Relaxed structures from a DFT study of S substituting for Si at the coincidence interface of tetragonal MoSi2(110) with Si-terminated 3C-SiC(111)

They can include metastable forms and reference structures, such as a clean host or a free molecule. Learned potentials proposed many of the starting structures, and made any amorphous part.

A periodic cell (C36Mo24SSi83), relaxed in r2SCAN with the first 30 atoms held:
144
Lattice="9.0347 0 0 4.4959 7.8367 0 -0.4958 0.0552 24.0466" pbc="T T T"
Si 1.462 2.623 20.817
Si 4.448 2.596 20.824
Si 2.939 5.212 20.77
Si 4.48 7.847 20.835
Si 7.48 7.832 20.814
Si 10.461 7.825 20.773
Si 7.458 2.603 20.939
Si 5.952 5.205 20.933
Si 8.965 5.215 20.911
C 11.989 6.964 21.324
C 2.941 1.724 21.387
C 5.919 1.68 21.503
C 4.384 4.33 21.497
C 7.455 4.339 21.492
C 10.521 4.354 21.494
C 8.992 6.992 21.493
C 9.02 1.738 21.565
C 5.98 6.989 21.563
Si 11.907 6.914 23.203
Si 2.877 1.684 23.277
Si 9.576 2.962 23.502
Mo 2.838 4.301 23.549
Si 7.32 6.858 23.499
Mo 5.127 0.347 23.55
Mo 0.604 0.367 23.583
Si 7.329 1.659 23.645
Si 5.136 2.99 23.623
Si 5.071 5.556 23.643
Mo 7.377 4.29 23.733
Si 9.638 5.598 23.667
Si 2.198 0.981 1.702
Si 2.226 3.602 1.732
Si 4.474 7.532 1.708
Si 8.979 7.54 1.731
Si 6.714 0.961 1.768
Mo 4.462 2.294 1.779
Mo 8.989 2.297 1.809
Si 6.729 3.607 1.825
Si 4.426 4.912 1.766
Si 8.979 4.91 1.82
Mo 6.719 6.216 1.808
Mo 11.24 6.221 1.806
Mo 1.079 0.364 4.039
Mo 5.593 0.367 4.039
Si 3.339 1.675 4.01
Si 7.862 1.675 4.021
Si 5.568 2.966 4.02
Si 10.098 2.971 4.025
Mo 3.327 4.281 4.039
Si 5.592 5.6 4.023
Si 10.121 5.604 4.024
Si 7.827 6.893 4.024
Si 12.347 6.893 4.03
Mo 7.845 4.286 4.061
Si 2.176 1.033 6.281
Si 6.708 1.038 6.288
Mo 8.966 2.348 6.283
Mo 4.451 2.355 6.282
Si 2.203 3.668 6.291
Si 6.722 3.663 6.293
Si 4.439 4.962 6.277
Si 8.957 4.962 6.299
Mo 6.7 6.272 6.299
Mo 11.225 6.269 6.291
Si 4.445 7.582 6.3
Si 8.968 7.581 6.289
Mo 5.591 0.423 8.531
Si 3.306 1.697 8.499
Si 5.575 3.041 8.526
Si 10.055 3.021 8.51
Mo 7.841 4.344 8.546
Mo 1.046 0.419 8.552
Si 7.852 1.731 8.569
Mo 3.277 4.328 8.553
Si 5.582 5.657 8.564
Si 10.085 5.667 8.579
Si 7.815 6.945 8.571
Si 12.339 6.939 8.614
Mo 4.403 2.444 10.61
S 2.242 3.719 10.74
Si 2.185 1.015 10.82
Si 6.705 1.11 10.776
Mo 9.012 2.44 10.801
Si 6.704 3.691 10.793
Si 4.527 5.064 10.787
Mo 6.704 6.315 10.784
Mo 11.226 6.266 10.769
Si 8.973 7.671 10.785
Si 8.883 5.091 10.936
Si 4.426 7.654 11.028
Si 4.484 2.517 13.135
Si 1.381 2.498 13.221
Si 7.571 2.551 13.244
Si 2.937 5.205 13.229
Si 6.033 5.212 13.23
Si 7.412 7.678 13.218
Si 10.503 7.704 13.222
Si 8.998 5.12 13.283
Si 4.455 7.758 13.387
C 2.952 1.64 13.796
C 6.014 1.657 13.812
C 4.482 4.294 13.796
C 7.489 4.279 13.933
C 10.508 4.252 13.886
C 8.97 6.879 13.877
C 8.988 1.649 14.022
C 5.95 6.893 14.015
C 11.984 6.896 13.991
Si 2.958 1.675 15.72
Si 5.995 1.682 15.746
Si 4.473 4.305 15.739
Si 7.479 4.295 15.807
Si 10.489 4.283 15.777
Si 8.967 6.902 15.778
Si 11.982 6.91 15.849
Si 8.99 1.686 15.864
Si 5.965 6.909 15.858
C 4.471 0.821 16.371
C 2.971 3.416 16.376
C 5.97 3.425 16.415
C 10.465 6.026 16.423
C 1.479 0.825 16.452
C 7.477 0.821 16.463
C 8.981 3.437 16.465
C 4.458 6.029 16.452
C 7.476 6.032 16.463
Si 1.472 0.843 18.317
Si 4.468 0.837 18.272
Si 7.479 0.839 18.333
Si 2.96 3.442 18.274
Si 5.969 3.447 18.33
Si 7.467 6.044 18.349
Si 10.462 6.05 18.302
Si 4.457 6.055 18.327
Si 8.967 3.455 18.351
C 1.448 2.589 18.942
C 4.461 2.576 18.932
C 2.942 5.182 18.903
C 7.467 7.794 18.941
C 10.46 7.8 18.905
C 7.468 2.565 19.009
C 5.947 5.192 19.005
C 8.978 5.194 19.004
C 4.468 7.813 18.951

A periodic cell (C36Mo24SSi83), relaxed in r2SCAN with the first 30 atoms held:
144
Lattice="9.0347 0 0 4.4959 7.8367 0 -0.4958 0.0552 24.0466" pbc="T T T"
Si 1.462 2.623 20.817
Si 4.448 2.596 20.824
Si 2.939 5.212 20.77
Si 4.48 7.847 20.835
Si 7.48 7.832 20.814
Si 10.461 7.825 20.773
Si 7.458 2.603 20.939
Si 5.952 5.205 20.933
Si 8.965 5.215 20.911
C 11.989 6.964 21.324
C 2.941 1.724 21.387
C 5.919 1.68 21.503
C 4.384 4.33 21.497
C 7.455 4.339 21.492
C 10.521 4.354 21.494
C 8.992 6.992 21.493
C 9.02 1.738 21.565
C 5.98 6.989 21.563
Si 11.907 6.914 23.203
Si 2.877 1.684 23.277
Si 9.576 2.962 23.502
Mo 2.838 4.301 23.549
Si 7.32 6.858 23.499
Mo 5.127 0.347 23.55
Mo 0.604 0.367 23.583
Si 7.329 1.659 23.645
Si 5.136 2.99 23.623
Si 5.071 5.556 23.643
Mo 7.377 4.29 23.733
Si 9.638 5.598 23.667
Si 2.204 0.98 1.698
Si 2.233 3.601 1.732
Si 4.482 7.532 1.709
Si 8.986 7.539 1.73
Si 6.722 0.961 1.767
Mo 4.47 2.294 1.779
Mo 8.996 2.297 1.809
Si 6.736 3.607 1.824
Si 4.434 4.911 1.765
Si 8.986 4.91 1.819
Mo 6.726 6.216 1.808
Mo 11.248 6.221 1.804
Mo 1.093 0.365 4.042
Mo 5.609 0.366 4.036
Si 3.351 1.673 4.004
Si 7.879 1.676 4.024
Si 5.583 2.966 4.019
Si 10.114 2.97 4.024
Mo 3.341 4.282 4.037
Si 5.606 5.6 4.022
Si 10.136 5.604 4.02
Si 7.841 6.894 4.023
Si 12.362 6.893 4.027
Mo 7.861 4.285 4.062
Si 2.202 1.035 6.287
Si 6.729 1.038 6.281
Mo 4.47 2.347 6.266
Mo 8.991 2.357 6.3
Si 2.22 3.662 6.29
Si 6.75 3.669 6.292
Si 4.456 4.96 6.28
Si 8.986 4.965 6.288
Mo 6.727 6.266 6.3
Mo 11.242 6.273 6.289
Si 4.471 7.582 6.293
Si 8.986 7.581 6.288
Mo 5.611 0.417 8.511
Si 3.337 1.721 8.528
Si 5.583 3.023 8.451
Mo 3.334 4.339 8.504
Mo 1.081 0.415 8.567
Si 7.877 1.706 8.556
Si 10.108 3.024 8.575
Mo 7.846 4.337 8.6
Si 5.582 5.665 8.557
Si 10.134 5.654 8.595
Si 7.841 6.948 8.564
Si 12.363 6.944 8.593
Mo 4.507 2.424 10.608
S 6.781 3.741 10.743
Si 6.729 1.035 10.82
Si 2.224 1.092 10.794
Mo 8.928 2.45 10.806
Si 2.248 3.69 10.791
Si 4.411 5.038 10.806
Mo 6.714 6.236 10.796
Mo 11.255 6.313 10.753
Si 8.993 7.668 10.781
Si 9.081 5.082 10.948
Si 4.483 7.64 11.003
Si 4.454 2.525 13.122
Si 1.357 2.522 13.229
Si 2.898 5.184 13.216
Si 5.98 5.209 13.249
Si 7.393 7.68 13.222
Si 10.482 7.704 13.219
Si 7.541 2.505 13.258
Si 8.942 5.118 13.287
Si 4.449 7.755 13.381
C 2.923 1.645 13.788
C 5.976 1.649 13.829
C 4.443 4.29 13.819
C 7.442 4.254 13.912
C 10.461 4.263 13.902
C 8.945 6.878 13.876
C 8.979 1.642 14.025
C 5.936 6.892 14.02
C 11.969 6.889 13.969
Si 2.939 1.673 15.719
Si 4.451 4.302 15.745
Si 5.972 1.679 15.752
Si 7.453 4.285 15.797
Si 10.464 4.285 15.786
Si 8.95 6.902 15.778
Si 11.969 6.906 15.837
Si 8.977 1.68 15.867
Si 5.949 6.907 15.862
C 4.45 0.818 16.374
C 2.948 3.414 16.378
C 5.949 3.421 16.421
C 10.451 6.029 16.422
C 1.465 0.821 16.457
C 7.461 0.816 16.458
C 8.959 3.434 16.464
C 4.442 6.028 16.453
C 7.461 6.024 16.457
Si 1.463 0.841 18.32
Si 4.457 0.835 18.273
Si 7.47 0.836 18.33
Si 2.948 3.441 18.275
Si 5.959 3.445 18.332
Si 7.458 6.039 18.347
Si 4.448 6.054 18.327
Si 10.454 6.051 18.302
Si 8.954 3.453 18.351
C 1.438 2.587 18.943
C 4.451 2.574 18.933
C 2.933 5.181 18.903
C 7.459 7.791 18.941
C 10.451 7.799 18.904
C 7.459 2.563 19.009
C 5.938 5.191 19.005
C 8.97 5.193 19.003
C 4.459 7.812 18.951

A periodic cell (C36Mo24SSi83), relaxed in r2SCAN with the first 30 atoms held:
144
Lattice="9.0347 0 0 4.4959 7.8367 0 -0.4958 0.0552 24.0466" pbc="T T T"
Si 1.462 2.623 20.817
Si 4.448 2.596 20.824
Si 2.939 5.212 20.77
Si 4.48 7.847 20.835
Si 7.48 7.832 20.814
Si 10.461 7.825 20.773
Si 7.458 2.603 20.939
Si 5.952 5.205 20.933
Si 8.965 5.215 20.911
C 11.989 6.964 21.324
C 2.941 1.724 21.387
C 5.919 1.68 21.503
C 4.384 4.33 21.497
C 7.455 4.339 21.492
C 10.521 4.354 21.494
C 8.992 6.992 21.493
C 9.02 1.738 21.565
C 5.98 6.989 21.563
Si 11.907 6.914 23.203
Si 2.877 1.684 23.277
Si 9.576 2.962 23.502
Mo 2.838 4.301 23.549
Si 7.32 6.858 23.499
Mo 5.127 0.347 23.55
Mo 0.604 0.367 23.583
Si 7.329 1.659 23.645
Si 5.136 2.99 23.623
Si 5.071 5.556 23.643
Mo 7.377 4.29 23.733
Si 9.638 5.598 23.667
Si 2.201 0.972 1.7
Si 2.231 3.593 1.73
Si 4.477 7.522 1.701
Si 8.984 7.531 1.728
Si 6.719 0.952 1.767
Mo 4.467 2.286 1.786
Mo 8.993 2.289 1.814
Si 6.735 3.599 1.823
Si 4.43 4.903 1.765
Si 8.982 4.901 1.819
Mo 6.723 6.207 1.813
Mo 11.244 6.211 1.813
Mo 1.084 0.346 4.037
Mo 5.602 0.357 4.047
Si 3.352 1.661 4.006
Si 7.874 1.658 4.027
Si 5.58 2.951 4.016
Si 10.106 2.954 4.023
Mo 3.341 4.26 4.048
Si 5.6 5.584 4.025
Si 10.132 5.588 4.024
Si 7.834 6.876 4.022
Si 12.357 6.876 4.033
Mo 7.855 4.268 4.072
Si 2.172 1 6.221
Si 6.722 1.016 6.291
Mo 4.443 2.313 6.325
Mo 8.991 2.325 6.305
Si 6.742 3.645 6.296
Si 2.198 3.66 6.278
Si 4.448 4.936 6.291
Si 8.974 4.938 6.31
Mo 6.715 6.253 6.304
Mo 11.24 6.253 6.3
Si 8.99 7.536 6.275
Si 4.464 7.558 6.314
Mo 5.574 0.406 8.513
S 3.38 1.723 8.513
Si 5.676 3.05 8.528
Mo 3.326 4.271 8.507
Mo 1.091 0.395 8.559
Si 7.885 1.69 8.581
Si 10.052 3.037 8.599
Mo 7.867 4.317 8.556
Si 5.594 5.641 8.577
Si 10.136 5.627 8.608
Si 7.854 6.85 8.574
Si 12.371 6.924 8.61
Mo 4.445 2.362 10.559
Si 6.699 1.062 10.776
Mo 8.988 2.376 10.818
Si 2.216 3.675 10.825
Si 6.699 3.664 10.824
Si 4.456 4.966 10.768
Mo 6.706 6.275 10.784
Mo 11.24 6.273 10.753
Si 8.98 7.593 10.79
Si 2.177 1.027 10.919
Si 8.974 4.995 10.975
Si 4.45 7.571 11.008
Si 4.464 2.539 13.105
Si 1.382 2.539 13.234
Si 2.91 5.192 13.21
Si 6.016 5.217 13.228
Si 7.401 7.707 13.228
Si 10.488 7.729 13.218
Si 7.537 2.565 13.25
Si 8.969 5.138 13.307
Si 4.448 7.77 13.365
C 2.943 1.666 13.803
C 5.988 1.675 13.816
C 4.465 4.305 13.796
C 7.468 4.29 13.947
C 10.481 4.276 13.916
C 8.955 6.901 13.877
C 8.978 1.669 13.998
C 5.94 6.907 14.004
C 11.971 6.903 13.959
Si 2.951 1.69 15.724
Si 5.98 1.695 15.745
Si 4.462 4.314 15.733
Si 7.465 4.304 15.814
Si 10.475 4.297 15.792
Si 8.957 6.917 15.78
Si 11.973 6.919 15.83
Si 8.981 1.699 15.853
Si 5.955 6.92 15.851
C 1.468 0.836 16.445
C 4.46 0.832 16.376
C 7.468 0.83 16.449
C 2.961 3.429 16.381
C 5.957 3.435 16.42
C 4.448 6.04 16.444
C 10.458 6.042 16.422
C 8.969 3.445 16.469
C 7.466 6.043 16.461
Si 1.465 0.849 18.313
Si 4.462 0.844 18.274
Si 7.474 0.844 18.326
Si 2.955 3.449 18.276
Si 5.962 3.453 18.332
Si 4.451 6.062 18.321
Si 7.461 6.05 18.349
Si 10.459 6.059 18.302
Si 8.96 3.46 18.353
C 1.443 2.594 18.942
C 4.456 2.581 18.934
C 2.938 5.189 18.902
C 4.463 7.818 18.947
C 7.461 7.8 18.94
C 10.456 7.807 18.904
C 7.462 2.569 19.008
C 5.941 5.198 19.003
C 8.974 5.2 19.002

A slab (C36Mo24SSi83, net moment 1.9 μB), relaxed in r2SCAN with the first 30 atoms held:
144
Lattice="9.0347 0 0 4.4959 7.8367 0 0 0 34.61" pbc="T T F"
Si 11.976 5.209 14.015
Si 10.463 7.821 14.015
Si 9.02 0.008 14.079
Si 4.449 2.593 14.068
Si 10.499 2.619 14.06
Si 7.482 7.828 14.06
Si 7.46 2.6 14.18
Si 5.953 5.201 14.18
Si 8.967 5.21 14.155
C 2.943 1.721 14.632
C 11.991 6.961 14.568
C 5.921 1.676 14.744
C 4.386 4.327 14.744
C 7.457 4.336 14.736
C 10.523 4.35 14.737
C 8.995 6.988 14.737
C 9.022 1.736 14.808
C 5.981 6.987 14.808
Si 11.908 6.913 16.448
Si 2.877 1.683 16.521
Si 9.576 2.962 16.745
Si 7.32 6.857 16.745
Mo 5.128 0.347 16.794
Mo 0.604 0.366 16.828
Mo 2.838 4.3 16.794
Si 7.329 1.659 16.888
Si 5.136 2.991 16.867
Si 5.072 5.556 16.888
Si 9.637 5.598 16.912
Mo 7.377 4.289 16.978
S 4.454 6.082 4.826
Si 7.446 2.587 6.399
Si 10.517 2.586 6.386
Si 8.973 5.254 6.399
Si 4.474 2.618 6.514
Si 7.461 7.817 6.511
Si 10.477 7.823 6.529
Si 3.053 5.274 6.565
Si 5.865 5.275 6.562
Si 4.452 7.711 6.567
C 8.985 1.69 6.965
C 7.435 4.365 6.972
C 10.517 4.363 6.963
C 2.962 1.732 7.092
C 5.976 1.734 7.123
C 8.967 6.951 7.13
C 4.462 4.326 7.23
C 5.979 6.967 7.226
C 11.964 6.966 7.228
Si 2.959 1.731 9.002
Si 5.975 1.734 9.031
Si 8.983 1.713 8.968
Si 10.493 4.35 8.963
Si 7.451 4.352 8.976
Si 8.963 6.95 9.028
Si 4.463 4.334 9.098
Si 5.969 6.959 9.094
Si 11.973 6.959 9.096
C 1.455 0.876 9.641
C 4.461 0.861 9.633
C 2.938 3.464 9.636
C 8.971 3.472 9.557
C 10.462 6.067 9.643
C 7.489 0.874 9.654
C 5.983 3.471 9.675
C 4.457 6.086 9.693
C 7.469 6.066 9.671
Si 1.457 0.869 11.544
Si 4.464 0.859 11.532
Si 2.943 3.469 11.537
Si 8.961 3.474 11.55
Si 10.463 6.071 11.543
Si 7.487 0.867 11.56
Si 5.977 3.475 11.593
Si 4.456 6.087 11.583
Si 7.461 6.062 11.586
C 11.976 5.207 12.134
C 10.467 7.821 12.122
C 9.002 0.001 12.177
C 4.457 2.6 12.16
C 7.475 2.587 12.222
C 10.468 2.608 12.158
C 5.945 5.216 12.237
C 8.975 5.206 12.207
C 7.456 7.815 12.159
Si 1.711 1.007 18.999
Si 10.774 3.624 19.03
Si 8.491 7.565 19.031
Si 13.021 7.557 19.006
Si 6.229 0.985 19.065
Mo 3.977 2.319 19.071
Mo 8.501 2.321 19.099
Si 6.241 3.63 19.121
Si 3.94 4.936 19.064
Si 8.493 4.934 19.118
Mo 6.23 6.242 19.099
Mo 10.752 6.243 19.098
Mo 0.601 0.363 21.332
Mo 5.115 0.362 21.336
Si 2.86 1.671 21.314
Si 7.384 1.672 21.326
Si 5.09 2.963 21.323
Si 9.62 2.966 21.328
Mo 2.847 4.279 21.336
Si 5.112 5.595 21.326
Si 9.641 5.599 21.323
Si 7.347 6.89 21.328
Si 11.871 6.89 21.329
Mo 7.366 4.281 21.356
Si 1.714 1.007 23.603
Si 6.244 1.013 23.598
Mo 3.985 2.322 23.578
Mo 8.496 2.326 23.587
Si 6.244 3.63 23.598
Si 10.76 3.63 23.588
Si 3.974 4.933 23.598
Si 8.49 4.931 23.602
Mo 6.233 6.233 23.587
Mo 10.755 6.243 23.599
Si 8.491 7.548 23.588
Si 13.013 7.551 23.585
Mo 0.624 0.375 25.792
Mo 5.111 0.365 25.823
Si 2.86 1.67 25.843
Mo 2.848 4.272 25.823
Mo 7.367 4.281 25.837
Si 7.401 1.644 25.907
Si 5.105 2.971 25.851
Si 9.608 2.964 25.88
Si 5.097 5.622 25.907
Si 9.648 5.602 25.883
Si 7.34 6.879 25.88
Si 11.881 6.895 25.913
Si 1.709 1.003 28.041
Mo 3.962 2.308 27.98
Mo 10.762 6.246 28.043
Si 6.188 1.031 28.12
Mo 8.477 2.335 28.054
Si 6.211 3.611 28.081
Si 10.789 3.622 28.083
Si 3.962 4.874 28.12
Si 8.485 4.928 28.069
Mo 6.232 6.211 28.054
Si 8.498 7.576 28.083

A slab (C36Mo24SSi83, net moment 8.6 μB), relaxed in r2SCAN with the first 30 atoms held:
144
Lattice="9.0347 0 0 4.4959 7.8367 0 0 0 34.61" pbc="T T F"
Si 11.976 5.209 14.015
Si 10.463 7.821 14.015
Si 9.02 0.008 14.079
Si 4.449 2.593 14.068
Si 10.499 2.619 14.06
Si 7.482 7.828 14.06
Si 7.46 2.6 14.18
Si 5.953 5.201 14.18
Si 8.967 5.21 14.155
C 2.943 1.721 14.632
C 11.991 6.961 14.568
C 5.921 1.676 14.744
C 4.386 4.327 14.744
C 7.457 4.336 14.736
C 10.523 4.35 14.737
C 8.995 6.988 14.737
C 9.022 1.736 14.808
C 5.981 6.987 14.808
Si 11.908 6.913 16.448
Si 2.877 1.683 16.521
Si 9.576 2.962 16.745
Si 7.32 6.857 16.745
Mo 5.128 0.347 16.794
Mo 0.604 0.366 16.828
Mo 2.838 4.3 16.794
Si 7.329 1.659 16.888
Si 5.136 2.991 16.867
Si 5.072 5.556 16.888
Si 9.637 5.598 16.912
Mo 7.377 4.289 16.978
Si 4.469 2.605 6.506
Si 7.476 2.604 6.509
Si 10.484 2.603 6.497
Si 5.964 5.213 6.509
Si 8.971 5.212 6.506
Si 11.987 5.213 6.515
Si 7.46 7.823 6.497
Si 10.472 7.828 6.515
Si 13.486 7.827 6.512
C 2.959 1.731 7.111
C 5.972 1.733 7.138
C 8.983 1.733 7.132
C 4.46 4.343 7.138
C 7.469 4.342 7.14
C 10.478 4.34 7.129
C 5.958 6.954 7.132
C 8.965 6.954 7.128
C 11.98 6.955 7.132
Si 2.959 1.73 9.01
Si 5.972 1.734 9.038
Si 8.982 1.734 9.032
Si 4.462 4.343 9.038
Si 7.467 4.341 9.039
Si 10.474 4.339 9.028
Si 5.959 6.953 9.032
Si 8.961 6.951 9.028
Si 11.979 6.955 9.033
C 4.46 0.86 9.647
C 2.951 3.466 9.647
C 10.468 6.08 9.649
C 1.459 0.862 9.651
C 7.481 0.861 9.663
C 5.968 3.473 9.685
C 8.97 3.472 9.678
C 4.455 6.086 9.663
C 7.46 6.077 9.678
Si 1.461 0.863 11.542
Si 4.463 0.858 11.535
Si 2.951 3.469 11.535
Si 10.466 6.078 11.539
Si 7.483 0.861 11.558
Si 5.969 3.474 11.591
Si 8.961 3.474 11.582
Si 4.456 6.087 11.558
Si 7.458 6.069 11.582
C 11.978 5.209 12.14
C 10.464 7.822 12.14
C 4.457 2.598 12.178
C 7.468 2.582 12.243
C 10.475 2.604 12.176
C 5.942 5.217 12.243
C 8.975 5.215 12.227
C 7.457 7.815 12.176
C 13.499 7.835 12.183
Si 1.71 1.006 19
Si 10.773 3.626 19.03
Si 8.492 7.564 19.03
Si 13.021 7.557 19.006
Si 6.228 0.985 19.064
Mo 3.975 2.319 19.07
Mo 8.5 2.322 19.1
Si 6.24 3.63 19.121
Si 3.939 4.936 19.064
Si 8.492 4.935 19.119
Mo 6.23 6.242 19.1
Mo 10.752 6.243 19.099
Mo 0.598 0.362 21.332
Mo 5.113 0.363 21.337
Si 2.857 1.671 21.312
Si 7.382 1.672 21.328
Si 5.089 2.964 21.319
Si 9.617 2.966 21.331
Mo 2.845 4.279 21.337
Si 5.11 5.595 21.328
Si 9.64 5.599 21.324
Si 7.345 6.89 21.331
Si 11.869 6.89 21.332
Mo 7.364 4.281 21.354
Si 1.708 1.005 23.601
Si 6.242 1.012 23.599
Mo 3.983 2.323 23.572
Mo 8.494 2.325 23.59
Si 6.24 3.63 23.593
Si 10.755 3.632 23.59
Si 3.971 4.934 23.599
Si 8.487 4.931 23.6
Mo 6.23 6.234 23.59
Mo 10.752 6.243 23.601
Si 8.489 7.545 23.59
Si 13.006 7.549 23.593
Mo 0.635 0.383 25.802
Mo 5.106 0.362 25.821
Si 2.878 1.683 25.8
Si 5.109 2.974 25.843
Mo 2.841 4.272 25.821
Mo 7.358 4.277 25.824
Si 7.399 1.638 25.92
Si 9.601 2.967 25.893
Si 5.09 5.626 25.92
Si 9.623 5.589 25.882
Si 7.337 6.875 25.892
Si 11.873 6.892 25.932
Si 1.812 1.065 28.004
Mo 3.996 2.33 27.973
Si 6.236 3.627 28.049
Mo 10.701 6.213 28.039
Si 6.2 0.975 28.13
Mo 8.485 2.269 28.094
Si 10.798 3.641 28.094
Si 3.917 4.916 28.13
Si 8.438 4.902 28.083
Mo 6.177 6.254 28.094
Si 8.518 7.578 28.094
S 0.528 0.322 29.523
